Relaxed surfaces of PbTiO3 (Pm-3m)

Miller indices refer to the conventional cell with roughly a = 4.0 Å. A slab's termination, or an adsorbate's site, needn't be the most stable one. Unless it was free, the lattice is the bulk crystal's, which may come from another functional.

A (100) slab (24 O, 8 Pb and 8 Ti atoms), relaxed in r2SCAN with the first 16 atoms held:
40
Lattice="3.9351 0 0 0 7.8703 0 0 0 30.4406" pbc="T T F"
O 1.968 0 13.253
O 0 1.968 13.253
Ti 1.968 1.968 13.253
O 1.968 3.935 13.253
O 0 5.903 13.253
Ti 1.968 5.903 13.253
Pb 0 0 15.22
O 1.968 1.968 15.22
Pb 0 3.935 15.22
O 1.968 5.903 15.22
O 1.968 0 17.188
O 0 1.968 17.188
Ti 1.968 1.968 17.188
O 1.968 3.935 17.188
O 0 5.903 17.188
Ti 1.968 5.903 17.188
O 1.968 6.026 7.319
Pb 0 7.545 7.458
O 1.968 0.158 9.004
Ti 1.968 5.731 9.059
O 0 2.013 9.234
O 1.968 3.929 9.329
O 0 6.072 9.27
Ti 1.968 1.965 9.466
Pb 0 3.95 11.192
O 1.968 1.958 11.267
O 1.968 5.987 11.278
Pb 0 7.629 11.267
Pb 0 0.014 19.248
O 1.968 2.052 19.162
Pb 0 3.694 19.174
O 1.968 5.894 19.174
Ti 1.968 5.9 20.975
O 1.968 7.865 21.112
O 0 2.137 21.17
O 0 5.949 21.207
Ti 1.968 1.796 21.382
O 1.968 4.093 21.437
Pb 0 3.61 22.982
O 1.968 2.091 23.121

A (100) slab (12 O, 4 Pb and 4 Ti atoms), relaxed in r2SCAN with the first 10 atoms held:
20
Lattice="3.9351 0 0 0 3.9351 0 0 0 28.473" pbc="T T F"
O 1.968 0 11.285
O 0 1.968 11.285
Ti 1.968 1.968 11.285
Pb 0 0 13.253
O 1.968 1.968 13.253
O 1.968 0 15.22
O 0 1.968 15.22
Ti 1.968 1.968 15.22
Pb 0 0 17.188
O 1.968 1.968 17.188
O 1.968 0 7.32
O 0 1.968 7.32
Ti 1.968 1.968 7.448
Pb 0 0 9.096
O 1.968 1.968 9.257
O 1.968 0 19.245
O 0 1.968 19.245
Ti 1.968 1.968 19.281
Pb 0 0 20.99
O 1.968 1.968 21.118

A (210) slab (36 O, 12 Pb and 12 Ti atoms), relaxed in r2SCAN with the first 24 atoms held:
60
Lattice="7.8703 0 0 0 8.7993 0 0 0 25.2591" pbc="T T F"
Pb 0 1.76 10.87
Pb 3.935 1.76 10.87
O 1.968 6.159 10.87
O 5.903 6.159 10.87
O 1.968 0 11.75
O 5.903 0 11.75
O 0 4.4 11.75
Ti 1.968 4.4 11.75
O 3.935 4.4 11.75
Ti 5.903 4.4 11.75
O 1.968 2.64 12.63
O 5.903 2.64 12.63
Pb 0 7.039 12.63
Pb 3.935 7.039 12.63
O 0 0.88 13.509
Ti 1.968 0.88 13.509
O 3.935 0.88 13.509
Ti 5.903 0.88 13.509
O 1.968 5.28 13.509
O 5.903 5.28 13.509
Pb 0 3.52 14.389
Pb 3.935 3.52 14.389
O 1.968 7.919 14.389
O 5.903 7.919 14.389
Pb 3.563 6.44 7.035
O 6.25 3.623 7.18
O 2.189 4.722 7.479
Pb 0.081 8.733 7.53
O 0.807 1.953 8.029
O 3.784 2.312 8.193
O 2.153 7.667 8.195
Ti 2.147 3.134 8.288
O 5.61 6.798 8.301
Ti 5.592 2.519 8.354
Pb 7.22 5.174 8.608
O 6.089 0.773 8.82
O 0.085 8.028 9.793
O 5.971 3.452 9.919
Ti 5.706 7.8 9.885
Ti 1.959 7.723 10.045
O 1.96 3.36 10.091
O 3.925 8.11 10.107
O 5.896 1.92 15.168
O 7.86 5.969 15.153
Ti 5.894 6.356 15.214
O 2.036 1.828 15.34
Ti 1.771 6.278 15.374
O 4.02 6.051 15.466
O 2.154 4.507 16.439
Pb 3.285 0.106 16.651
Ti 1.657 2.761 16.905
Ti 6.082 2.146 16.971
O 1.675 7.281 16.958
O 7.719 2.967 17.066
O 6.088 6.412 17.064
O 4.742 3.327 17.23
Pb 4.016 5.345 17.729
O 6.124 0.558 17.78
O 2.314 1.656 18.079
Pb 7.498 7.639 18.224

A (211) slab (21 O, 7 Pb and 7 Ti atoms), relaxed in r2SCAN with the first 13 atoms held:
35
Lattice="5.5651 0 0 0 6.8159 0 0 0 25.9456" pbc="T T F"
Ti 0 1.136 11.366
Pb 0 4.544 11.366
O 2.783 4.544 11.366
O 1.391 0 12.17
O 4.174 0 12.17
O 0 2.272 12.973
Pb 2.783 2.272 12.973
Ti 2.783 5.68 12.973
O 1.391 4.544 13.776
O 4.174 4.544 13.776
Pb 0 0 14.579
O 2.783 0 14.579
Ti 0 3.408 14.579
O 5.358 6.453 6.935
Pb 5.274 1.719 7.78
O 3.041 1.945 8.277
Ti 5.556 5.445 8.365
O 1.479 4.472 8.823
O 4.143 4.48 8.926
O 5.565 0.026 9.635
Ti 2.783 3.142 9.583
Pb 2.751 6.549 9.887
O 1.426 2.209 10.554
O 4.236 2.28 10.639
O 4.236 2.264 15.307
O 1.426 2.335 15.391
Pb 2.751 4.811 16.059
O 5.565 4.518 16.311
Ti 2.783 1.401 16.363
O 4.143 0.064 17.019
O 1.479 0.072 17.123
Ti 5.556 5.914 17.58
O 3.041 2.599 17.668
Pb 5.274 2.825 18.165
O 5.358 4.907 19.01

A (310) slab (54 O, 18 Pb and 18 Ti atoms), relaxed in r2SCAN with the first 34 atoms held:
90
Lattice="7.8703 0 0 0 12.444 0 0 0 25.8996" pbc="T T F"
O 1.968 1.867 11.083
O 5.903 1.867 11.083
O 1.968 8.089 11.083
O 5.903 8.089 11.083
O 0 0 11.705
Ti 1.968 0 11.705
O 3.935 0 11.705
Ti 5.903 0 11.705
Pb 0 6.222 11.705
Pb 3.935 6.222 11.705
O 1.968 4.355 12.328
O 5.903 4.355 12.328
O 1.968 10.577 12.328
O 5.903 10.577 12.328
Pb 0 2.489 12.95
Pb 3.935 2.489 12.95
O 0 8.711 12.95
Ti 1.968 8.711 12.95
O 3.935 8.711 12.95
Ti 5.903 8.711 12.95
O 1.968 0.622 13.572
O 5.903 0.622 13.572
O 1.968 6.844 13.572
O 5.903 6.844 13.572
O 0 4.978 14.194
Ti 1.968 4.978 14.194
O 3.935 4.978 14.194
Ti 5.903 4.978 14.194
Pb 0 11.2 14.194
Pb 3.935 11.2 14.194
O 1.968 3.111 14.816
O 5.903 3.111 14.816
O 1.968 9.333 14.816
O 5.903 9.333 14.816
O 1.968 12.42 6.845
O 5.903 12.42 6.845
Pb 0 1.064 7.469
Pb 3.935 1.064 7.469
Ti 1.968 11.05 8.112
Ti 5.903 11.05 8.112
O 0 11.249 8.148
O 3.935 11.249 8.148
Pb 0 4.94 8.225
Pb 3.935 4.94 8.225
O 1.968 9.2 8.29
O 5.903 9.2 8.29
O 1.968 3.086 8.556
O 5.903 3.086 8.556
O 0 7.422 9.175
O 3.935 7.422 9.175
O 1.968 5.699 9.345
O 5.903 5.699 9.345
Ti 1.968 7.62 9.312
Ti 5.903 7.62 9.312
O 1.968 11.648 9.873
O 5.903 11.648 9.873
Ti 1.968 3.491 10.28
Ti 5.903 3.491 10.28
O 0 3.973 10.319
O 3.935 3.973 10.319
Pb 0 10.195 10.497
Pb 3.935 10.195 10.497
Pb 0 7.698 15.337
Pb 3.935 7.698 15.337
Ti 1.968 1.208 15.541
Ti 5.903 1.208 15.541
O 0 1.277 15.45
O 3.935 1.277 15.45
O 1.968 11.829 16.055
O 5.903 11.829 16.055
O 1.968 5.579 16.189
O 5.903 5.579 16.189
Pb 0 3.429 16.646
Pb 3.935 3.429 16.646
O 0 10.071 16.704
O 3.935 10.071 16.704
Ti 1.968 10.016 16.906
Ti 5.903 10.016 16.906
O 1.968 1.952 17.239
O 5.903 1.952 17.239
O 1.968 8.085 17.319
O 5.903 8.085 17.319
Ti 1.968 6.379 17.772
Ti 5.903 6.379 17.772
Pb 0 12.182 17.996
Pb 3.935 12.182 17.996
O 0 6.097 18.192
O 3.935 6.097 18.192
O 1.968 10.833 18.489
O 5.903 10.833 18.489
